Relaxed structures from a DFT study of the asymmetric 31° grain boundary (-1 1 -5)/(2 -1 4) in C54 TiSi2

They can include metastable forms and reference structures, such as a clean host or a free molecule. Learned potentials proposed many of the starting structures, and made any amorphous part.

A form of the boundary (148 Si and 74 Ti atoms), relaxed in r2SCAN:
222
Lattice="9.542 0 -0.0027 -3.4513 11.1948 -0.0043 -3.0884 -4.6023 29.604" pbc="T T T"
Si 1.918 8.547 0.01
Si 6.686 8.527 0.055
Si 1.856 3.886 0.442
Si 6.622 3.896 0.476
Ti -0.486 9.836 0.591
Ti 4.293 9.845 0.593
Ti -0.546 5.19 0.967
Ti 4.232 5.206 1.03
Si 0.562 -0.069 1.111
Si 5.337 -0.06 1.124
Si 1.813 6.49 1.444
Si 6.599 6.481 1.549
Si 3.022 1.17 1.648
Si 7.79 1.192 1.656
Si -0.486 7.714 1.996
Si 4.335 7.766 2.028
Ti 0.623 2.452 2.17
Ti 5.398 2.459 2.212
Ti 1.885 9.017 2.499
Ti -2.872 9.032 2.554
Si 2.991 3.709 2.677
Si 7.772 3.747 2.7
Si -0.537 10.322 3.13
Si 4.336 10.366 3.116
Si 0.696 5.006 3.176
Si 5.482 4.963 3.27
Si 0.615 0.304 3.605
Si 5.401 0.333 3.615
Ti 3.081 6.268 3.581
Ti -1.698 6.27 3.74
Ti 3.016 1.619 4.153
Ti 7.799 1.657 4.186
Si 0.683 7.531 4.223
Si 5.573 7.588 4.445
Si 0.675 2.991 4.628
Si -1.519 8.661 4.636
Si 3.148 8.887 4.606
Si 5.369 2.886 4.762
Si -1.852 4.197 5.139
Si 3.032 4.234 5.132
Ti 0.754 9.984 5.359
Ti 0.662 5.466 5.685
Ti 5.485 10.101 5.666
Si 6.555 0.224 5.796
Si 1.487 0.485 5.808
Ti 5.462 5.459 5.827
Si 3.063 6.914 5.867
Si 3.972 1.112 6.655
Si -1.447 9.53 6.785
Ti 1.845 2.765 6.912
Si -0.535 3.599 6.965
Ti 2.995 9.24 7.004
Ti 6.565 2.671 7.053
Si 5.345 7.823 7.113
Si 4.211 3.64 7.168
Si -0.6 1.252 7.335
Si 1.065 7.624 7.281
Si -1.893 6.683 7.617
Si 5.972 0.362 8.113
Ti 3.439 6.232 8.097
Si 1.971 0.493 8.347
Si 5.936 5.08 8.381
Si 8.248 -0.845 8.461
Ti 0.445 5.369 8.469
Ti 3.959 -1.184 8.577
Ti -2.44 9.018 9.026
Si -1.494 3.793 9.113
Si 2.667 4.066 9.06
Si 5.353 2.799 9.384
Si 2.87 8.606 9.353
Ti 0.843 2.449 9.563
Si -0.089 7.726 9.598
Si 5.22 7.428 9.705
Ti -1.919 1.415 9.878
Si 3.458 1.159 10.087
Si 2.132 6.455 10.239
Ti -1.954 6.114 10.252
Si 0.424 0.117 10.392
Si 5.684 -0.112 10.555
Ti 4.569 5.111 10.645
Si 2.705 -1.097 10.911
Si 0.401 4.782 10.897
Ti 8.075 -1.45 11.041
Si -2.584 3.844 11.29
Si 2.74 3.486 11.397
Ti 1.62 8.781 11.504
Si -2.513 8.433 11.553
Ti 5.113 2.202 11.841
Si -0.273 2.515 11.778
Si 4.035 7.458 12.002
Si -0.24 7.168 12.115
Ti 2.133 1.198 12.264
Si -2.044 0.872 12.389
Si -3.214 6.209 12.487
Ti 2.157 5.852 12.674
Si 4.526 -0.091 12.797
Si 0.254 -0.39 12.877
Ti -0.84 4.87 13.072
Si 4.568 4.549 13.154
Si 6.822 -1.37 13.294
Ti 2.654 -1.695 13.406
Si 1.536 3.559 13.589
Si -2.684 3.253 13.705
Ti -3.779 8.518 13.806
Si 1.588 8.185 13.974
Si 3.863 2.296 14.058
Ti -0.31 1.941 14.23
Si -1.395 7.213 14.343
Si 3.892 6.938 14.467
Ti 6.253 0.968 14.619
Si 2.097 0.627 14.73
Si 0.897 5.951 14.87
Ti -3.259 5.61 14.982
Si -0.899 -0.36 15.134
Si 4.389 -0.634 15.258
Ti 3.304 4.637 15.371
Si -0.869 4.283 15.543
Si 1.405 -1.607 15.626
Ti 6.773 -1.94 15.795
Si 5.678 3.326 15.896
Si 1.458 3.02 16.012
Ti 0.34 8.274 16.194
Si -3.828 7.949 16.307
Si -1.574 2.03 16.447
Ti 3.834 1.709 16.529
Si 2.74 6.969 16.724
Si -1.532 6.669 16.804
Ti 0.837 0.727 16.926
Si 6.208 0.369 17.114
Si 5.038 5.707 17.212
Ti 0.861 5.381 17.337
Si 3.234 -0.59 17.486
Si -1.041 -0.88 17.599
Si 3.267 4.063 17.823
Ti -2.119 4.377 17.76
Si 5.507 -1.855 18.048
Ti 1.373 -2.202 18.097
Si 0.254 3.093 18.204
Si 5.577 2.735 18.311
Ti -5.081 8.029 18.56
Si 2.593 1.796 18.704
Si 0.289 7.675 18.69
Ti -1.576 1.468 18.956
Si -2.69 6.69 19.046
Si 2.57 6.462 19.209
Ti 4.947 0.465 19.349
Si 0.862 0.124 19.362
Si -0.465 5.42 19.514
Ti 4.913 5.163 19.723
Si -2.226 -0.85 19.896
Si 3.083 -1.148 20.003
Ti 2.151 4.129 20.038
Si 0.124 -2.027 20.248
Si -2.359 3.78 20.217
Si 0.327 2.512 20.541
Si 4.488 2.785 20.488
Ti 5.434 -2.439 20.575
Ti -0.965 7.762 21.024
Ti 2.549 1.209 21.132
Si -5.254 7.424 21.14
Si -2.942 1.498 21.22
Si 1.023 6.086 21.254
Ti -0.445 0.346 21.504
Si -2.978 6.217 21.487
Si 4.887 -0.105 21.984
Si 1.929 -1.045 22.32
Si 3.594 5.326 22.266
Si -1.217 2.938 22.433
Si -2.352 -1.245 22.488
Ti -3.571 3.908 22.548
Ti -0.001 -2.662 22.597
Si 3.529 2.98 22.636
Ti 1.149 3.813 22.689
Si 4.441 -2.952 22.816
Si -0.978 5.467 22.945
Si -0.069 -0.336 23.734
Ti -2.468 1.12 23.774
Si 1.507 6.094 23.793
Si -3.561 6.355 23.805
Ti -2.492 -3.522 23.935
Ti 2.332 1.113 23.916
Ti 2.24 -3.405 24.242
Si -0.039 2.345 24.469
Si 4.846 2.381 24.462
Si -2.375 3.692 24.839
Si -0.154 -2.308 24.995
Si 4.513 -2.083 24.965
Si 2.319 3.588 24.973
Si -2.579 -1.009 25.156
Si 2.311 -0.953 25.378
Ti -4.805 4.921 25.415
Ti -0.023 4.96 25.448
Ti 4.691 0.308 25.861
Ti -0.087 0.311 26.02
Si -2.407 6.246 25.986
Si 2.379 6.274 25.996
Si -2.488 1.615 26.331
Si 2.298 1.573 26.424
Si -1.342 -3.787 26.485
Si 3.531 -3.744 26.471
Si -4.779 2.831 26.901
Si 0.003 2.869 26.924
Ti 5.866 -2.453 27.047
Ti 1.109 -2.438 27.102
Ti -2.404 4.119 27.389
Ti 2.371 4.127 27.431
Si -1.341 -1.187 27.573
Si 3.48 -1.136 27.605
Si -4.796 5.387 27.945
Si -0.028 5.409 27.953
Si -3.605 0.097 28.052
Si 1.18 0.088 28.157
Si -2.343 6.639 28.477
Si 2.432 6.648 28.49
Ti -1.238 1.373 28.57
Ti 3.539 1.389 28.634
Ti -1.299 -3.266 29.007
Ti 3.48 -3.258 29.01
Si -3.628 2.683 29.125
Si 1.137 2.692 29.159
Si -3.692 -1.949 29.546
Si 1.075 -1.968 29.591

A form of the boundary (152 Si and 76 Ti atoms), relaxed in r2SCAN:
228
Lattice="9.542 0 -0.0064 -3.4513 11.1948 0.0007 2.537 -5.231 30.3832" pbc="T T T"
Si -0.471 8.54 0.037
Si 4.302 8.546 0.038
Si -0.523 3.903 0.459
Si 4.248 3.906 0.464
Ti -2.871 9.83 0.595
Ti 1.899 9.835 0.578
Ti 1.847 5.194 1.003
Ti 6.62 5.189 1.011
Si 2.96 -0.074 1.114
Si 7.729 -0.058 1.118
Si -0.566 6.488 1.498
Si 4.214 6.488 1.491
Si 0.637 1.172 1.634
Si 5.412 1.173 1.64
Si 1.91 7.734 2.003
Si 6.693 7.72 2.019
Ti 3.013 2.478 2.179
Ti 7.79 2.48 2.195
Ti -0.5 9.017 2.536
Ti 4.289 9.03 2.528
Si 0.612 3.747 2.699
Si 5.386 3.741 2.703
Si -2.882 10.318 3.105
Si 1.884 10.319 3.075
Si 3.076 5.019 3.239
Si 7.87 5.007 3.27
Si 2.997 0.36 3.575
Si 7.824 0.354 3.598
Ti 0.677 6.292 3.699
Ti 5.437 6.283 3.689
Ti 0.63 1.637 4.137
Ti 5.433 1.647 4.13
Si 3.07 7.61 4.228
Si -1.711 7.552 4.293
Si 3.016 2.936 4.698
Si 0.717 8.801 4.725
Si 5.486 8.806 4.746
Si 7.813 2.929 4.764
Si 0.655 4.176 5.187
Si 5.432 4.176 5.188
Ti -1.656 10.116 5.332
Ti 3.103 10.182 5.291
Si 4.167 0.202 5.756
Ti 3.132 5.53 5.778
Si 8.918 0.171 5.934
Ti 7.937 5.467 5.882
Si 5.584 6.724 6.091
Si 0.849 6.757 6.132
Si 1.849 1.506 6.333
Si 6.661 1.386 6.421
Si 2.802 8.161 6.613
Si -1.847 8.067 6.783
Ti 4.316 2.635 6.974
Si 1.931 3.776 7.145
Ti -0.463 2.58 7.15
Si 6.707 3.718 7.197
Ti 5.435 9.108 7.239
Ti 0.552 9.314 7.156
Si 5.192 0.313 8.129
Si 4.138 7.041 8.062
Si 2.784 0.481 8.247
Si -0.302 6.871 8.178
Si 8.741 0.167 8.396
Ti 6.485 6.143 8.4
Si 1.292 -1.242 8.845
Si -0.884 4.617 8.759
Ti 3.303 4.918 8.848
Ti 3.274 9.58 9.007
Si 5.597 3.805 9.304
Si 1.324 3.468 9.404
Si 7.98 2.417 9.669
Si 5.723 8.329 9.685
Ti 0.326 8.817 9.713
Ti 3.754 2.16 9.912
Si 2.642 7.329 10.034
Ti 0.873 1.103 10.226
Si 6.178 0.825 10.328
Si -1.587 7.139 10.312
Ti 0.767 5.778 10.625
Si 5.015 6.095 10.571
Si 8.472 -0.44 10.89
Si 3.224 -0.125 10.923
Ti 7.391 4.772 11.058
Si 5.532 -1.365 11.326
Si 3.209 4.467 11.272
Ti 1.35 -1.757 11.447
Si 0.215 3.494 11.621
Si 5.542 3.198 11.742
Ti 4.421 8.441 11.863
Si 2.533 2.214 12.136
Si 0.295 8.111 12.065
Ti 7.909 1.883 12.19
Si 2.575 6.836 12.507
Si 6.803 7.161 12.457
Ti 4.956 0.917 12.636
Si 0.764 0.578 12.752
Si -0.414 5.878 12.902
Ti 4.963 5.528 13.059
Si 7.349 -0.403 13.163
Si 3.079 -0.682 13.314
Ti 1.963 4.552 13.451
Si 7.363 4.226 13.553
Si 9.615 -1.67 13.665
Ti 5.471 -2.004 13.813
Si 4.355 3.247 13.975
Si 0.112 2.948 14.075
Ti -0.982 8.208 14.242
Si 4.394 7.857 14.347
Si 6.684 1.978 14.446
Ti 2.489 1.653 14.608
Si 1.41 6.897 14.753
Si 6.71 6.594 14.874
Ti 9.062 0.665 14.993
Si 4.897 0.341 15.12
Si 3.71 5.619 15.264
Ti -0.455 5.295 15.391
Si 1.897 -0.634 15.51
Si 7.198 -0.937 15.631
Ti 6.119 4.306 15.777
Si 1.923 3.981 15.938
Si 4.214 -1.898 16.038
Ti 9.59 -2.248 16.142
Si 8.495 3.012 16.309
Si 4.252 2.713 16.409
Ti 3.136 7.963 16.571
Si -1.007 7.629 16.719
Si 1.245 1.734 16.831
Ti 6.644 1.407 16.933
Si 5.529 6.641 17.07
Si 1.258 6.363 17.221
Ti 3.644 0.432 17.325
Si 9.022 0.081 17.482
Si 7.844 5.382 17.632
Ti 3.651 5.043 17.748
Si 1.804 -1.201 17.927
Si 6.033 -0.877 17.877
Si 6.074 3.746 18.249
Ti 0.699 4.076 18.195
Si 8.312 -2.152 18.32
Ti 4.186 -2.482 18.521
Si 3.065 2.761 18.642
Si 8.392 2.465 18.763
Ti 7.258 7.716 18.937
Si 5.398 1.492 19.113
Si 3.076 7.324 19.058
Ti 1.216 1.188 19.326
Si 5.384 6.085 19.461
Si 0.136 6.399 19.494
Si 3.593 -0.136 19.814
Ti 7.841 0.181 19.759
Si 10.195 -1.18 20.073
Si 2.43 5.134 20.057
Ti 7.735 4.857 20.158
Si 5.966 -1.369 20.351
Ti 4.853 3.799 20.472
Ti 8.282 -2.858 20.671
Si 2.885 -2.369 20.699
Si 0.627 3.543 20.715
Si 7.284 2.492 20.98
Si 3.011 2.154 21.08
Ti 5.333 -3.62 21.377
Ti 5.305 1.041 21.536
Si 7.316 7.201 21.539
Si 9.491 1.343 21.625
Ti 2.123 -0.184 21.984
Si -0.134 5.793 21.988
Si 5.823 5.479 22.137
Si 8.909 -0.912 22.206
Si 4.469 -1.081 22.322
Si 3.416 5.646 22.256
Ti 3.172 -3.148 23.145
Ti 8.055 -3.355 23.228
Si 1.9 2.242 23.188
Si 6.676 2.183 23.239
Ti 9.071 3.38 23.234
Ti 4.291 3.324 23.41
Si 10.455 -2.108 23.601
Si 5.806 -2.201 23.771
Si 1.947 4.573 23.963
Si 6.759 4.453 24.051
Si 3.024 -0.764 24.293
Si 7.758 -0.798 24.252
Si -0.311 5.789 24.45
Ti 0.67 0.492 24.502
Ti 5.476 0.429 24.606
Si 4.44 5.757 24.628
Ti 5.504 -4.223 25.093
Ti 10.264 -4.157 25.052
Si 3.175 1.783 25.196
Si 7.953 1.783 25.197
Si 3.121 -2.847 25.638
Si 0.795 3.031 25.62
Si 7.89 -2.842 25.659
Si 5.592 3.023 25.687
Si 10.319 -1.592 26.091
Si 5.537 -1.65 26.156
Ti 7.978 4.322 26.248
Ti 3.174 4.312 26.255
Ti 3.171 -0.324 26.695
Ti 7.931 -0.332 26.685
Si 0.783 5.605 26.787
Si 5.61 5.599 26.809
Si 5.532 0.941 27.145
Si 0.737 0.953 27.114
Si 6.724 -4.359 27.31
Si 11.489 -4.358 27.279
Si 3.222 2.218 27.682
Si 7.996 2.212 27.685
Ti 9.107 -3.057 27.849
Ti 4.318 -3.071 27.857
Ti 0.817 3.479 28.189
Ti 5.594 3.482 28.206
Si 1.914 -1.761 28.365
Si 6.698 -1.774 28.381
Si 3.195 4.786 28.744
Si 7.971 4.787 28.75
Si 4.394 -0.528 28.893
Si 9.173 -0.529 28.886
Si 0.879 6.017 29.266
Si 5.648 6.033 29.27
Ti 1.987 0.77 29.373
Ti 6.76 0.766 29.382
Ti 6.708 -3.876 29.806
Ti 11.478 -3.87 29.789
Si 4.359 2.054 29.92
Si 9.131 2.057 29.925
Si 4.305 -2.586 30.346
Si 9.078 -2.58 30.348

A form of the boundary (156 Si and 78 Ti atoms), relaxed in r2SCAN:
234
Lattice="9.542 0 0.0064 -3.4513 11.1948 -0.0016 -0.7505 -0.6129 31.1704" pbc="T T T"
Ti 3.016 3.278 0.185
Ti 7.787 3.279 0.232
Si 0.677 9.219 0.338
Si 5.449 9.21 0.32
Si 5.385 4.576 0.719
Si 0.618 4.568 0.753
Si -1.633 10.467 0.799
Si 3.128 10.443 0.866
Si -1.703 5.817 1.232
Si 3.065 5.808 1.236
Ti 4.182 0.564 1.381
Ti 8.959 0.551 1.401
Ti 5.44 7.102 1.748
Ti 0.672 7.114 1.789
Si 6.541 1.822 1.901
Si 1.788 1.866 1.91
Si -1.736 8.416 2.231
Si 3.051 8.387 2.331
Si -0.527 3.079 2.449
Si 4.236 3.104 2.427
Si 5.51 9.615 2.801
Si 0.774 9.678 2.809
Ti 6.603 4.365 2.95
Ti 1.845 4.381 2.981
Ti -1.668 10.944 3.276
Ti 3.123 10.928 3.379
Si -0.564 5.626 3.457
Si 4.204 5.662 3.459
Si 8.897 1.04 3.933
Si 4.236 1.09 3.895
Si 1.915 6.876 4.041
Si 6.67 6.935 3.961
Si 6.596 2.211 4.399
Si 1.839 2.262 4.399
Ti -0.478 8.192 4.369
Ti 4.276 8.191 4.568
Ti -0.553 3.541 4.95
Ti 4.236 3.572 4.952
Si -2.84 9.487 5.02
Si 1.923 9.491 5.16
Si 6.63 4.919 5.412
Si -0.423 10.843 5.393
Si 1.785 4.794 5.539
Si 4.477 10.529 5.499
Si -0.526 6.134 5.898
Si 4.101 6.068 5.899
Ti 0.641 0.728 6.153
Ti 5.369 0.833 6.449
Ti 6.694 7.401 6.459
Si 2.999 2.169 6.582
Si 7.439 2.427 6.613
Ti 1.851 7.381 6.587
Si -0.487 8.872 6.645
Si 4.248 8.32 7.227
Si 0.42 3.088 7.432
Si 8 0.306 7.596
Ti 7.81 4.714 7.696
Ti 2.906 -0.003 7.794
Ti 2.987 4.629 7.83
Si 5.435 5.551 7.77
Si 1.779 9.757 7.897
Si 0.623 5.619 8.013
Si -2.509 9.632 8.01
Si 5.367 3.206 8.086
Si 2.398 2.324 8.892
Ti -0.143 8.222 8.881
Si 2.395 7.109 9.11
Si 7.918 2.483 9.159
Ti 6.319 7.421 9.215
Si 4.678 1.152 9.254
Ti 0.377 0.807 9.369
Si -0.983 6.093 9.828
Ti 6.975 -0.145 9.866
Si 4.421 5.819 9.889
Si -0.717 10.594 10.141
Si 1.791 4.816 10.17
Ti 6.78 4.453 10.344
Si 1.691 9.402 10.438
Si 5.853 9.729 10.398
Ti 4.036 3.416 10.656
Si -0.115 3.146 10.88
Si -1.468 8.454 11.014
Ti 4.009 8.109 11.083
Si 6.384 2.136 11.2
Si 2.099 1.886 11.338
Ti 0.98 7.111 11.408
Si 8.66 0.907 11.715
Si 6.355 6.782 11.666
Ti 4.506 0.545 11.816
Si 3.36 5.843 12.082
Si -0.856 5.483 12.16
Ti -1.97 10.776 12.279
Si 3.444 10.438 12.362
Ti 1.52 4.196 12.622
Si 5.681 4.523 12.563
Si 0.45 9.457 12.769
Si 5.719 9.171 12.91
Ti 8.09 3.204 13.055
Si 3.912 2.876 13.169
Si 2.736 8.21 13.274
Ti -1.429 7.851 13.451
Si 0.941 1.906 13.587
Si 6.209 1.615 13.672
Si 0.976 6.552 13.928
Ti 5.113 6.872 13.852
Si 3.244 0.63 14.071
Ti 8.607 0.308 14.205
Si -2.046 5.559 14.37
Si 3.269 5.253 14.493
Ti 2.171 10.521 14.599
Si 0.275 4.298 14.844
Si -1.992 10.187 14.751
Ti 5.643 3.946 15.018
Si 4.556 9.214 15.133
Si 0.303 8.937 15.241
Ti 2.67 2.969 15.403
Si 8.049 2.63 15.522
Si -2.688 7.954 15.649
Ti 2.691 7.615 15.768
Si 5.058 1.647 15.93
Si 0.805 1.37 16.038
Ti -0.282 6.638 16.153
Si 5.086 6.286 16.327
Si 7.353 0.397 16.42
Ti 3.19 0.063 16.572
Si 2.092 5.331 16.678
Si 7.407 5.025 16.8
Ti -3.246 10.276 16.966
Si 2.117 9.954 17.1
Si 4.385 4.031 17.243
Ti 0.248 3.712 17.319
Si -0.849 8.968 17.499
Si 4.42 8.678 17.584
Ti 6.79 2.733 17.72
Si 2.625 2.374 17.897
Si 1.449 7.708 18.002
Ti -2.729 7.38 18.116
Si -0.358 1.413 18.261
Si 4.911 1.127 18.402
Ti 3.841 6.388 18.549
Si -0.32 6.061 18.608
Si 1.917 0.146 18.809
Ti 7.331 -0.192 18.892
Si 6.217 5.101 19.011
Si 2.001 4.741 19.089
Ti 0.855 10.039 19.355
Si -0.994 3.802 19.505
Si -3.299 9.677 19.456
Ti 4.381 3.473 19.763
Si 3.262 8.698 19.833
Si -1.023 8.448 19.971
Ti 1.352 2.475 20.088
Si 6.829 2.13 20.157
Si 5.476 7.438 20.291
Ti 1.325 7.168 20.515
Si 3.67 1.182 20.733
Si -0.492 0.855 20.773
Ti -1.419 6.131 20.827
Si 6.078 -0.01 21.03
Si 3.57 5.768 21.001
Si 6.344 4.491 21.343
Si 0.94 4.765 21.282
Ti -1.614 10.728 21.305
Ti 4.984 9.777 21.802
Si 0.683 9.432 21.917
Ti -0.958 3.163 21.956
Si -2.557 8.101 22.012
Si 2.966 3.475 22.061
Ti 5.504 2.362 22.29
Si 2.963 8.26 22.279
Si -0.006 7.378 23.085
Si 7.87 0.952 23.161
Si 4.738 4.965 23.158
Si 3.582 0.826 23.274
Ti 2.374 5.955 23.341
Si -0.074 5.033 23.401
Ti 2.455 10.587 23.377
Ti -2.449 5.87 23.475
Si -2.64 10.278 23.575
Si 4.941 7.496 23.738
Si 1.113 2.264 23.944
Si 5.848 1.712 24.526
Ti 3.51 3.203 24.584
Si -2.078 8.157 24.558
Si 2.362 8.415 24.589
Ti -1.333 3.183 24.712
Ti -0.008 9.751 24.722
Ti 4.72 9.855 25.018
Si 1.26 4.516 25.272
Si 5.887 4.45 25.273
Si 3.576 5.79 25.632
Si 0.884 0.055 25.672
Si 5.784 -0.259 25.778
Si -1.269 5.665 25.759
Si 3.437 1.093 26.011
Si 8.2 1.097 26.151
Ti 1.125 7.012 26.219
Ti 5.914 7.043 26.221
Ti 1.085 2.393 26.603
Ti 5.839 2.392 26.802
Si 3.522 8.322 26.772
Si -1.235 8.372 26.772
Si 3.446 3.708 27.13
Si -1.309 3.648 27.21
Si -3.536 9.544 27.238
Si 1.125 9.493 27.276
Si 1.157 4.922 27.712
Si 5.925 4.958 27.714
Ti 2.237 -0.344 27.792
Ti 7.029 -0.36 27.895
Ti -1.242 6.219 28.221
Ti 3.516 6.203 28.19
Si 4.586 0.906 28.362
Si -0.149 0.969 28.37
Si 1.125 7.48 28.743
Si 5.888 7.505 28.722
Si 2.309 2.197 28.84
Si 7.097 2.168 28.94
Si 3.573 8.718 29.261
Si -1.18 8.762 29.27
Ti -0.079 3.482 29.423
Ti 4.689 3.47 29.382
Ti -3.598 10.033 29.77
Ti 1.179 10.019 29.79
Si 2.296 4.776 29.935
Si 7.064 4.767 29.939
Si 2.233 0.141 30.305
Si 6.994 0.117 30.372
Si 4.743 6.016 30.418
Si -0.024 6.008 30.452
Si 4.684 1.365 30.833
Si -0.088 1.374 30.851
Ti -2.427 7.305 30.939
Ti 2.345 7.306 30.986

A form of the boundary (152 Si and 76 Ti atoms), relaxed in r2SCAN:
228
Lattice="9.542 0 -0.0005 -3.4513 11.1948 -0.0035 2.2234 -4.2571 30.3913" pbc="T T T"
Ti 1.292 8.875 0.232
Ti 6.062 8.875 0.185
Si 2.403 3.612 0.32
Si 7.173 3.621 0.338
Si -1.111 10.174 0.719
Si 4.862 4.87 0.799
Si 3.663 10.164 0.753
Si 0.083 4.847 0.866
Si 0.019 0.211 1.236
Si 4.794 0.22 1.232
Ti 2.462 6.149 1.402
Ti 7.227 6.162 1.38
Ti 2.396 1.504 1.748
Ti 7.169 1.516 1.789
Si 0.046 7.42 1.903
Si 4.833 7.463 1.909
Si 4.76 2.818 2.231
Si 0.008 2.79 2.331
Si -2.26 8.701 2.427
Si 2.519 8.677 2.448
Si 2.466 4.018 2.802
Si 7.27 4.081 2.809
Ti 0.107 9.964 2.95
Ti 4.891 9.979 2.98
Ti 4.83 5.347 3.276
Ti 0.08 5.331 3.379
Si 5.934 0.029 3.457
Si 1.159 0.065 3.46
Si 2.401 6.638 3.934
Si 7.282 6.688 3.894
Si 3.625 1.34 3.961
Si 8.412 1.28 4.041
Ti 6.018 2.596 4.369
Si 0.102 7.811 4.399
Si 4.885 7.859 4.398
Ti 1.231 2.596 4.567
Ti 2.496 9.138 4.95
Si 3.656 3.892 5.021
Ti -2.259 9.17 4.951
Si 8.421 3.894 5.161
Si 3.59 -0.678 5.411
Si 6.074 5.245 5.392
Si 1.429 4.934 5.501
Si 4.832 10.392 5.538
Si 1.053 0.472 5.898
Si 5.973 0.538 5.899
Ti 3.685 6.329 6.156
Ti -1.126 6.431 6.448
Ti 3.651 1.806 6.458
Ti 8.349 1.782 6.587
Si 6.009 3.275 6.646
Si 6.047 7.766 6.578
Si 0.953 8.019 6.613
Si 1.204 2.718 7.223
Si 3.473 8.696 7.432
Si 1.506 5.9 7.601
Ti 4.767 -0.883 7.695
Ti 9.482 -0.968 7.83
Si 2.391 -0.048 7.768
Ti 5.949 5.594 7.791
Si 8.271 4.164 7.902
Si 7.119 0.031 8.018
Si 3.985 4.036 8.01
Si -1.126 8.802 8.094
Ti 6.351 2.624 8.882
Si 5.444 7.92 8.887
Si 8.895 1.518 9.112
Ti 3.272 1.823 9.214
Si 1.423 8.079 9.161
Si 7.721 6.74 9.251
Ti 3.421 6.402 9.374
Si 5.511 0.497 9.829
Si 1.374 0.223 9.886
Ti 0.478 5.45 9.871
Si 5.778 4.996 10.138
Si 8.291 -0.775 10.173
Ti 3.733 -1.145 10.341
Si 8.189 3.8 10.439
Si 2.805 4.13 10.402
Ti -2.459 9.012 10.648
Si 2.928 8.738 10.887
Si 5.027 2.855 11.014
Ti 0.962 2.509 11.086
Si -0.112 7.734 11.197
Si 5.144 7.483 11.332
Ti 7.474 1.511 11.413
Si 3.307 1.184 11.666
Si 2.158 6.501 11.722
Ti 7.551 6.141 11.812
Si 0.315 0.243 12.084
Si 5.636 -0.117 12.161
Ti 4.524 5.177 12.274
Si 0.397 4.836 12.369
Ti 8.015 -1.403 12.623
Si 2.637 -1.073 12.559
Si 6.944 3.857 12.771
Si 2.669 3.571 12.914
Ti 1.589 8.798 13.063
Si 6.962 8.474 13.157
Si -0.311 2.607 13.281
Ti 5.065 2.247 13.449
Si 3.976 7.501 13.578
Si -0.282 7.205 13.664
Si 7.469 0.951 13.933
Ti 2.067 1.269 13.855
Si 6.285 6.229 14.052
Ti 2.103 5.901 14.221
Si 4.455 -0.045 14.372
Si 9.751 -0.333 14.504
Ti -0.872 4.922 14.609
Si 4.504 4.581 14.741
Si 6.768 -1.297 14.85
Ti 2.595 -1.641 15.012
Si 6.805 3.321 15.237
Si 1.508 3.607 15.153
Ti 5.718 8.569 15.378
Si 1.544 8.225 15.54
Si 3.809 2.347 15.649
Ti 9.185 2.006 15.781
Si -1.438 7.261 15.886
Si 3.857 6.972 16.018
Ti 6.209 1.026 16.169
Si 2.027 0.699 16.338
Ti 6.246 5.659 16.535
Si 0.844 5.977 16.457
Si 8.595 -0.277 16.726
Si 4.336 -0.573 16.812
Ti 3.248 4.68 16.941
Si 8.624 4.321 17.109
Si 1.35 -1.546 17.233
Ti 6.724 -1.87 17.327
Si 5.644 3.357 17.476
Si 1.369 3.071 17.619
Si 5.676 8.001 17.831
Ti 0.297 8.331 17.767
Si 7.916 2.092 18.021
Ti 3.789 1.751 18.116
Si 2.677 7.045 18.229
Si 7.997 6.685 18.306
Ti 0.761 0.787 18.578
Si 6.154 0.427 18.668
Si 5.005 5.743 18.724
Ti 0.838 5.417 18.977
Si 3.168 -0.555 19.058
Si 8.424 -0.806 19.193
Ti 7.351 4.418 19.304
Si 3.286 4.073 19.376
Si 5.384 -1.81 19.503
Ti 10.772 -2.084 19.742
Si 5.508 2.798 19.988
Si 0.124 3.128 19.951
Ti 4.579 8.073 20.049
Si 0.021 7.703 20.217
Si 2.534 1.932 20.252
Ti 7.835 1.478 20.519
Si 6.939 6.705 20.504
Si 2.802 6.431 20.561
Ti 4.892 0.526 21.016
Si 0.592 0.187 21.139
Si 6.889 -1.151 21.229
Ti 5.041 5.104 21.176
Si -0.583 5.41 21.278
Si 2.869 -0.992 21.503
Ti 1.961 4.303 21.508
Si 9.438 -1.874 22.296
Si 4.327 2.892 22.38
Si 1.193 6.897 22.372
Si 0.042 2.764 22.488
Ti 2.363 1.333 22.599
Si 5.922 6.976 22.622
Ti -1.17 7.896 22.56
Ti 3.546 7.811 22.695
Si 6.807 1.028 22.789
Si 4.84 -1.768 22.958
Si 7.109 4.21 23.167
Si 2.303 3.653 23.744
Si 7.359 -1.091 23.777
Si 2.265 -0.838 23.812
Ti -0.036 5.145 23.803
Ti 9.439 0.497 23.942
Ti 4.661 5.122 23.932
Ti 4.628 0.599 24.234
Si 2.34 6.39 24.491
Si 7.259 6.456 24.492
Si 3.48 -3.464 24.852
Si 6.884 1.994 24.889
Si 2.239 1.683 24.998
Si 4.723 7.606 24.979
Si -0.108 3.034 25.229
Ti 5.817 -2.211 25.44
Ti 10.572 -2.242 25.439
Si 4.656 3.036 25.369
Ti 7.081 4.332 25.823
Si 3.428 -0.931 25.992
Si 8.21 -0.883 25.991
Ti 2.295 4.332 26.021
Si -0.099 5.648 26.349
Si 4.687 5.588 26.429
Si 1.031 0.24 26.496
Si 5.911 0.29 26.456
Si 2.379 6.899 26.933
Si 7.153 6.863 26.93
Ti 8.232 1.597 27.011
Ti 3.482 1.581 27.114
Ti 3.422 -3.051 27.41
Ti 8.205 -3.036 27.44
Si 1.043 2.847 27.581
Si 5.846 2.91 27.588
Si 5.794 -1.749 27.942
Si 10.573 -1.773 27.963
Si 8.305 4.137 28.059
Si 3.552 4.11 28.159
Si 3.479 -0.535 28.481
Si 8.267 -0.492 28.487
Ti 1.143 5.411 28.601
Ti 5.917 5.423 28.642
Ti 1.085 0.766 29.01
Ti 5.85 0.779 28.988
Si 3.519 6.708 29.158
Si 8.294 6.717 29.154
Si 8.23 2.081 29.524
Si 4.649 -3.237 29.637
Si 3.45 2.058 29.591
Si 9.423 -3.246 29.671
Si 1.139 3.307 30.052
Si 5.91 3.315 30.07
Ti 2.25 -1.947 30.205
Ti 7.021 -1.948 30.158
